Relaxed surfaces of AgK3Al4O8 (P212121)

Miller indices refer to the conventional cell with roughly a = 5.4 Å, b = 10.7 Å, c = 15.2 Å. A slab's termination, or an adsorbate's site, needn't be the most stable one. Unless it was free, the lattice is the bulk crystal's, which may come from another functional.

A (011) slab (8 Ag, 32 Al, 24 K and 64 O atoms), relaxed in r2SCAN+rVV10 with the first 70 atoms held:
128
Lattice="5.327 0 0 0 18.652 0 0 0 33.4828" pbc="T T F"
K 3.855 14.612 12.012
Ag 1.341 9.965 12.078
K 1.493 0.577 12.178
K 4.135 5.398 12.172
O 0.905 15.67 12.501
O 4.58 11.014 12.624
O 4.332 2.795 12.773
O 0.764 7.215 12.842
K 1.13 12.974 13.139
K 3.834 8.466 13.182
Ag 3.986 17.678 13.206
K 1.534 3.777 13.323
Al 3.867 11.42 14.196
O 3.659 13.153 14.25
Al 1.212 16.138 14.16
O 2.318 10.581 14.292
Al 4.123 2.25 14.419
O 0.747 17.829 14.378
O 3.009 0.892 14.546
O 2.91 6.307 14.507
Al 1.231 6.83 14.481
O 2.911 15.91 14.593
O 0.247 5.505 15.125
O 0.346 1.871 15.173
Al 3.894 14.585 15.238
O 0.246 15.108 15.212
Al 1.46 0.514 15.3
O 3.41 3.586 15.34
O 4.981 10.834 15.427
O 0.995 8.262 15.469
Al 1.204 9.995 15.523
Al 3.876 5.277 15.558
K 4.197 17.638 16.396
Ag 1.322 3.737 16.513
K 1.171 12.949 16.537
K 3.793 8.441 16.58
O 3.428 14.2 16.877
O 1.668 18.62 16.946
O 1.917 10.401 17.095
O 3.569 5.745 17.218
K 4.156 2.186 17.541
K 1.472 16.017 17.547
Ag 4.005 11.45 17.64
K 1.192 6.803 17.706
Al 3.896 14.455 18.539
Al 1.433 0.403 18.631
O 0.197 4.308 18.656
O 4.422 16.112 18.708
O 1.899 2.075 18.833
Al 4.095 5.334 18.832
O 5.08 9.539 18.823
Al 1.451 10.024 18.757
O 5.13 13.266 18.913
O 5.081 0.199 19.112
O 2.417 8.682 19.363
Al 1.431 3.548 19.644
O 4.563 6.807 19.643
O 2.467 14.267 19.563
Al 4.115 17.509 19.719
O 2.416 17.994 19.653
O 2.86 4.574 19.82
Al 4.096 8.479 19.845
O 1.758 11.421 19.768
Al 1.232 13.079 19.937
K 3.855 2.079 20.769
Ag 1.341 16.083 20.836
K 1.493 6.696 20.935
K 4.135 11.516 20.929
O 0.905 3.137 21.258
O 4.58 17.133 21.381
K 0.015 6.272 7.498
K 3.773 2.525 7.992
O 3.348 7.89 8.168
K 3.407 15.851 8.164
O 1.702 4.156 8.296
Ag 2.653 5.962 8.386
O 3.8 18.547 8.448
K 1.407 9.578 8.839
K 1.141 0.581 8.91
Al 3.921 8.279 9.782
O 4.355 9.983 9.888
Al 1.417 3.778 10.002
O 1.824 14.665 9.951
O 5.169 3.032 10.086
O 0.003 7.312 10.069
O 4.88 16.476 10.141
Al 3.853 17.924 10.067
Al 1.35 13.076 10.21
O 5.049 12.719 10.393
O 2.249 17.372 10.536
O 2.473 2.49 10.577
O 2.412 11.89 10.818
Al 1.11 16.11 10.796
O 2.596 8.084 10.948
Al 4.106 11.332 10.928
O 1.646 5.21 11.037
Al 4.09 2.195 11.157
Al 1.281 6.922 11.185
O 4.366 0.441 11.28
O 4.219 8.99 21.534
O 0.804 13.352 21.624
Ag 4.083 5.16 21.942
K 1.167 0.399 22.054
K 1.538 9.802 22.135
K 3.788 14.506 22.159
Al 1.261 3.548 22.945
O 2.337 16.715 23.047
Al 3.902 17.492 22.975
O 3.665 0.566 23.08
Al 4.195 8.236 23.128
O 0.769 5.183 23.188
O 3.092 6.876 23.178
O 2.866 12.19 23.23
O 2.967 3.318 23.346
Al 1.25 12.882 23.269
O 0.491 7.879 23.538
Al 4.056 2.08 23.717
O 0.238 11.575 23.805
Al 1.085 15.964 23.927
O 0.347 2.437 23.962
Al 1.53 6.557 23.984
Al 3.962 11.15 23.984
O 5.001 16.849 24.134
O 3.535 9.527 24.233
O 1.202 14.323 24.221
K 4.332 5.446 25.478
O 1.729 6.344 25.7
Ag 2.45 8.34 25.748

A (001) slab (4 Ag, 16 Al, 12 K and 32 O atoms), relaxed in r2SCAN+rVV10:
64
Lattice="5.327 0 0 0 10.6829 0 0 0 30.0151" pbc="T T F"
K 1.337 2.6 7.944
O 0.495 10.553 7.895
K 1.29 7.927 7.966
O 2.291 5.233 8.061
Al 4.269 10.577 8.488
Al 3.794 5.247 8.801
O 3.519 1.335 9.014
O 3.427 9.199 9.044
O 4.678 3.888 9.356
O 4.59 6.64 9.4
Al 3.975 2.52 10.206
Ag 1.277 5.337 10.177
Al 3.867 8.009 10.236
K 1.563 0.042 10.294
O 2.536 3.04 11.035
O 2.41 7.43 11.05
O 5.161 1.928 11.374
O 5.049 8.605 11.392
Al 1.227 2.75 12.14
K 3.791 5.334 12.064
Al 1.243 8.145 12.157
Ag 4.178 10.679 12.263
O 0.738 4.315 12.769
O 1.995 9.639 12.766
O 1.684 1.734 13.492
O 0.947 7.064 13.506
Al 1.496 0.08 14.036
K 4.122 2.719 14.007
K 3.808 8.065 14.01
Al 1.179 5.414 14.069
O 2.851 5.159 14.541
O 5.148 10.456 14.516
O 0.179 5.115 15.499
O 2.476 10.5 15.474
Al 4.148 0.073 15.946
K 1.519 2.723 16.005
Al 3.831 5.422 15.979
K 1.205 8.06 16.008
O 4.38 1.723 16.509
O 3.643 7.075 16.523
O 3.332 4.298 17.249
O 4.589 9.656 17.246
Ag 1.149 5.338 17.752
Al 4.084 2.803 17.858
Al 4.1 8.092 17.875
K 1.536 10.676 17.951
O 0.278 3.264 18.623
O 0.166 7.269 18.641
O 2.917 2.089 18.965
O 2.791 8.381 18.98
K 3.764 5.383 19.721
Al 1.46 2.667 19.779
Al 1.352 7.862 19.809
Ag 4.05 10.678 19.838
O 0.737 1.299 20.615
O 0.649 9.229 20.66
O 1.9 3.857 20.971
O 1.808 6.677 21.002
Al 1.533 10.588 21.214
Al 1.058 5.236 21.528
K 4.037 2.585 22.049
O 3.036 10.575 21.954
O 4.832 5.211 22.12
K 3.99 7.941 22.071

A (102) slab (12 Ag, 48 Al, 36 K and 96 O atoms), relaxed in r2SCAN+rVV10 with the first 64 atoms held:
192
Lattice="10.6829 0 0 0 18.6354 0 0 0 27.9068" pbc="T T F"
K 8.11 0.237 12.243
K 7.9 9.566 12.175
K 5.353 14.117 12.151
Ag 10.649 4.801 12.336
K 5.33 4.615 12.414
Ag 0.034 14.108 12.352
K 2.783 0.017 12.507
K 2.573 9.395 12.473
O 0.091 7.256 12.737
O 8.55 12.924 12.717
O 2.118 12.841 12.841
O 5.203 16.72 12.837
O 7.459 2.931 12.908
O 10.544 17.686 12.911
O 3.208 2.847 13.031
O 5.432 8.515 13.011
K 8.124 15.754 13.241
K 7.915 6.377 13.275
K 10.671 11.156 13.334
Ag 5.376 1.664 13.396
Ag 5.307 10.97 13.412
K 2.768 15.534 13.505
K 0.012 1.654 13.598
K 2.558 6.205 13.573
O 1.014 4.057 14.362
Al 10.543 7.888 14.376
Al 2.85 12.631 14.437
Al 8.148 12.647 14.413
O 8.913 8.522 14.53
O 4.358 13.509 14.477
O 10.592 15.334 14.517
Al 0.14 17.09 14.542
Al 5.475 17.355 14.458
O 7.103 17.996 14.529
Al 2.535 3.183 14.623
Al 7.833 3.2 14.6
O 5.48 6.161 14.619
O 7.475 11.038 14.649
Al 5.208 7.901 14.653
O 0.983 9.184 14.71
O 4.328 0.02 14.796
O 3.224 10.951 14.77
O 8.921 4.536 14.889
O 7.111 13.906 15.036
O 1.77 17.455 15.082
O 3.58 8.19 15.229
O 8.565 1.775 15.349
O 9.669 12.706 15.323
O 6.325 3.542 15.409
O 2.133 1.688 15.47
Al 10.55 4.825 15.465
O 0.138 6.565 15.5
Al 2.492 9.526 15.519
Al 7.876 9.543 15.496
O 3.571 4.204 15.588
O 1.762 13.366 15.589
Al 5.481 14.271 15.577
O 5.25 16.027 15.602
O 9.7 17.853 15.642
Al 2.807 0.079 15.706
Al 8.191 0.095 15.682
Al 5.202 4.838 15.743
Al 0.133 14.006 15.661
O 6.355 8.669 15.756
K 7.928 3.339 7.944
K 7.746 12.847 7.907
K 5.202 7.341 8.004
K 2.846 12.994 7.98
K 5.853 17.319 7.961
K 3.011 3.098 8.12
O 10.456 10.263 8.198
Ag 0.067 16.44 8.155
Ag 0.292 8.244 8.326
O 8.612 16.12 8.315
O 5.145 1.126 8.378
O 2.07 15.725 8.4
O 7.245 5.834 8.535
O 10.385 2.255 8.558
K 8.524 0.254 8.722
O 3.345 5.747 8.652
O 5.361 11.993 8.717
K 7.942 9.353 8.838
K 2.706 18.562 9.062
K 10.657 4.725 9.212
Ag 5.415 4.74 9.325
K 10.616 13.871 9.282
Ag 5.319 14.175 9.298
K 2.776 9.482 9.417
Al 10.57 10.817 9.87
Al 5.49 1.664 9.993
O 1.06 7.035 9.97
Al 2.8 15.675 9.993
Al 8.263 15.783 10.001
O 4.486 16.312 10.01
Al 0.146 1.643 10.12
O 5.514 9.321 10.131
O 9.066 11.708 10.114
O 1.263 11.892 10.115
O 7.169 2.222 10.197
Al 2.651 6.201 10.174
Al 7.78 6.204 10.158
O 7.617 14.137 10.238
O 10.621 18.499 10.198
Al 5.306 11.103 10.252
O 8.968 7.499 10.379
O 4.421 3.041 10.461
O 3.07 14.008 10.464
O 1.829 1.95 10.595
O 7.137 16.947 10.665
O 8.497 4.801 10.96
O 9.776 15.771 10.958
O 6.377 6.716 11.082
O 3.592 7.402 11.081
Al 10.55 7.795 11.076
O 0.104 9.546 11.074
O 3.778 11.29 11.101
Al 7.967 12.636 11.107
O 5.15 0.346 11.158
O 2.25 4.798 11.183
Al 2.535 12.508 11.163
O 1.862 16.572 11.168
Al 5.485 17.259 11.183
Al 2.861 3.147 11.322
Al 8.205 3.105 11.309
Al 5.229 7.99 11.323
Al 0.194 17.144 11.274
O 9.793 2.376 11.365
O 6.503 11.724 11.367
K 7.888 6.521 16.363
K 5.35 11.092 16.411
K 5.345 1.577 16.642
Ag 0.002 1.795 16.573
Ag 0.013 10.948 16.571
K 8.043 15.866 16.597
K 2.544 6.356 16.697
K 2.821 15.577 16.727
O 0.125 4.21 17.102
O 8.578 9.878 17.071
O 2.114 9.736 17.226
O 5.179 13.679 17.203
O 10.473 14.622 17.283
O 7.415 18.535 17.258
O 5.455 5.418 17.411
O 3.181 18.458 17.412
K 8.266 12.723 17.712
K 7.918 3.343 17.81
K 10.62 7.989 17.835
Ag 5.364 7.942 17.88
Ag 5.341 17.331 17.878
K 2.791 12.46 18.026
K 0.016 17.246 18.086
K 2.573 3.214 18.157
O 0.974 1.005 18.71
Al 10.586 4.87 18.739
O 9.088 5.769 18.696
Al 2.89 9.508 18.818
Al 8.166 9.665 18.792
O 4.42 10.333 18.765
O 0.134 12.274 18.81
O 5.542 3.031 18.942
Al 0.195 14.032 18.907
Al 5.435 14.255 18.857
Al 7.755 0.018 18.997
Al 2.515 0.183 19.02
O 7.484 8.065 18.989
O 7.091 14.749 18.969
Al 5.322 4.773 19.078
O 1.148 6.035 19.078
O 3.28 7.83 19.08
O 8.855 1.336 19.248
O 1.825 14.537 19.248
O 4.411 15.639 19.195
O 7.113 10.953 19.268
Al 10.414 1.906 19.444
Al 7.754 6.467 19.473
O 8.495 17.174 19.514
Al 2.707 6.338 19.624
O 9.68 9.722 19.639
Al 0.289 10.793 19.631
Al 5.513 11.355 19.558
O 6.21 0.316 19.737
O 3.736 5.034 19.733
Al 2.811 15.813 19.724
Al 5.13 1.599 19.759
O 10.675 3.52 19.805
Al 8.364 15.522 19.757
O 2.14 17.339 19.838
O 3.484 1.32 19.876
O 5.01 12.919 19.893
O 1.834 10.23 19.971
O 6.562 5.468 20.061
O 9.739 14.619 20.058

A (021) slab (12 Ag, 48 Al, 36 K and 96 O atoms), relaxed in r2SCAN+rVV10 with the first 82 atoms held:
192
Lattice="5.327 0 0 0 32.3915 0 0 0 30.452" pbc="T T F"
Al 1.431 12.413 12.14
Al 1.46 28.624 12.18
K 3.834 4.461 12.291
Ag 4.005 20.563 12.348
O 4.58 7.065 12.443
O 3.428 23.417 12.356
O 0.346 29.965 12.425
O 2.86 13.354 12.587
K 3.855 10.694 12.827
K 4.197 26.857 12.823
O 2.91 2.025 12.983
O 4.563 15.551 13.021
O 5.08 18.404 12.969
Al 1.451 18.888 13.038
O 3.41 31.571 13.05
Al 1.231 2.535 13.1
O 2.417 17.433 13.258
O 0.247 1.085 13.362
K 1.13 8.813 13.468
K 1.472 24.985 13.492
O 0.905 11.581 13.583
O 1.668 27.654 13.617
Al 3.876 0.748 13.717
Al 4.096 17.106 13.667
O 2.318 6.198 13.932
Al 3.896 23.213 14.025
Al 3.867 7.031 14.066
O 5.13 21.968 14.064
K 1.493 15.095 14.234
Ag 1.322 31.4 14.22
O 0.995 3.647 14.438
O 1.758 19.96 14.388
O 3.659 8.685 14.586
O 4.422 24.763 14.636
Ag 3.986 13.323 14.804
K 4.156 29.628 14.79
Al 1.204 5.301 14.959
Al 1.232 21.51 14.999
O 2.467 22.755 14.96
O 4.981 6.134 15.093
Al 1.212 11.583 15.307
O 3.569 0.75 15.441
O 4.332 17.069 15.407
Al 1.433 27.617 15.357
K 4.135 19.737 15.532
K 3.793 3.518 15.556
O 2.911 11.247 15.662
O 5.081 27.29 15.766
Al 3.894 9.797 15.925
O 0.246 10.307 16.041
O 0.747 13.152 15.974
Al 4.115 25.835 15.987
O 1.899 29.172 16.004
O 2.416 26.319 16.055
K 1.192 1.637 16.197
K 1.534 17.866 16.202
O 0.197 31.369 16.437
O 1.917 5.266 16.582
O 3.009 14.758 16.599
K 1.171 7.87 16.733
O 0.764 21.306 16.668
Ag 1.341 24.16 16.677
Al 4.123 16.099 16.844
Al 4.095 32.31 16.884
Al 1.46 14.19 17.223
Al 1.431 30.371 17.183
K 3.834 22.419 17.334
Ag 4.005 6.129 17.39
O 3.428 8.983 17.399
O 0.346 15.531 17.468
O 4.58 25.023 17.485
O 2.86 31.311 17.629
K 4.197 12.423 17.865
K 3.855 28.652 17.869
O 5.08 3.969 18.012
O 2.91 19.982 18.026
O 4.563 1.117 18.063
Al 1.451 4.454 18.08
O 3.41 17.137 18.093
Al 1.231 20.492 18.142
O 2.417 2.998 18.301
O 0.247 19.042 18.404
K 1.531 29.135 7.606
O 4.827 0.182 7.878
K 4.282 9.498 7.921
O 3.665 13.532 7.969
Ag 1.543 13.67 8.025
O 3.06 16.521 8.009
O 4.156 29.608 8.023
K 3.775 26.289 8.109
Al 1.087 0.479 8.335
Al 1.444 16.822 8.317
O 0.325 15.562 8.368
O 2.206 31.625 8.374
K 1.088 23.501 8.452
O 1.103 26.067 8.484
K 1.63 6.971 8.562
O 1.646 9.478 8.561
Al 3.954 15.107 8.625
Al 3.913 31.235 8.602
O 0.501 4.522 8.905
O 2.14 20.91 9.012
O 1.443 1.814 9.345
O 1.055 18.167 9.281
Al 4.345 5.151 9.353
O 4.221 6.832 9.507
Al 3.632 21.497 9.53
O 3.793 23.177 9.489
Ag 4.78 28.589 9.735
O 3.086 4.145 9.821
K 4.127 11.899 9.813
Al 1.469 3.462 9.905
Al 1.174 19.774 9.916
O 4.896 20.495 10.047
Al 1.263 26.036 10.212
K 4.096 1.636 10.347
Al 1.397 9.618 10.264
O 4.284 31.445 10.343
O 3.646 15.192 10.378
K 3.851 17.879 10.385
O 5.002 9.32 10.688
O 2.927 25.678 10.683
Al 3.937 24.3 10.895
Al 4.032 7.904 10.955
O 1.884 11.123 11.027
O 0.304 24.709 10.963
O 0.727 27.51 11.031
O 2.305 8.234 11.081
K 1.243 15.857 11.195
K 1.545 31.974 11.187
O 0.193 13.418 11.481
O 1.898 19.719 11.527
O 0.906 3.488 11.586
O 3.017 29.184 11.67
Ag 1.308 6.194 11.779
Al 4.102 14.345 11.846
K 1.128 22.369 11.768
Al 4.115 30.506 11.813
Al 4.086 2.698 18.683
O 1.794 13.371 18.705
Al 3.879 18.735 18.745
K 1.088 26.642 18.741
O 0.806 29.735 18.693
K 1.389 10.465 18.916
O 2.363 24.034 18.934
K 1.565 0.617 19.09
O 5.264 7.686 19.088
Al 3.885 8.787 19.09
Ag 1.219 16.986 19.074
Al 3.864 24.962 19.101
O 1.673 5.48 19.439
O 0.98 21.566 19.488
O 3.624 26.627 19.553
O 4.122 10.411 19.708
K 3.89 14.916 19.758
Ag 4.005 30.914 19.848
Al 1.22 23.266 20.047
O 5 24.045 20.047
O 2.627 8.063 20.053
Al 1.22 7.053 20.169
K 4.031 5.568 20.377
Al 1.346 13.363 20.391
K 3.802 21.738 20.377
Al 1.16 29.463 20.399
O 4.237 2.643 20.483
O 5.051 12.869 20.539
O 3.643 18.85 20.526
O 2.851 29.122 20.627
O 1.437 15.152 20.856
Al 3.797 27.637 20.99
O 0.141 28.224 21.017
Al 4.048 11.519 21.093
O 0.805 31.093 21.129
O 2.472 12.336 21.213
Al 4.387 1.358 21.561
K 1.283 4.108 21.632
Al 3.277 17.634 21.628
O 1.938 22.951 21.627
O 0.648 6.582 21.736
K 1.212 20.438 21.797
Al 0.748 16.313 21.866
O 3.168 0.267 21.959
Al 1.528 32.293 22.042
O 4.41 16.47 22.067
Ag 2.827 24.786 22.066
O 0.547 1.25 22.384
O 1.737 17.62 22.353
O 3.401 26.753 22.441
K 4.004 8.281 22.466
Ag 1.157 11.137 22.483
O 4.445 10.734 22.591
K 0.71 26.774 23.072
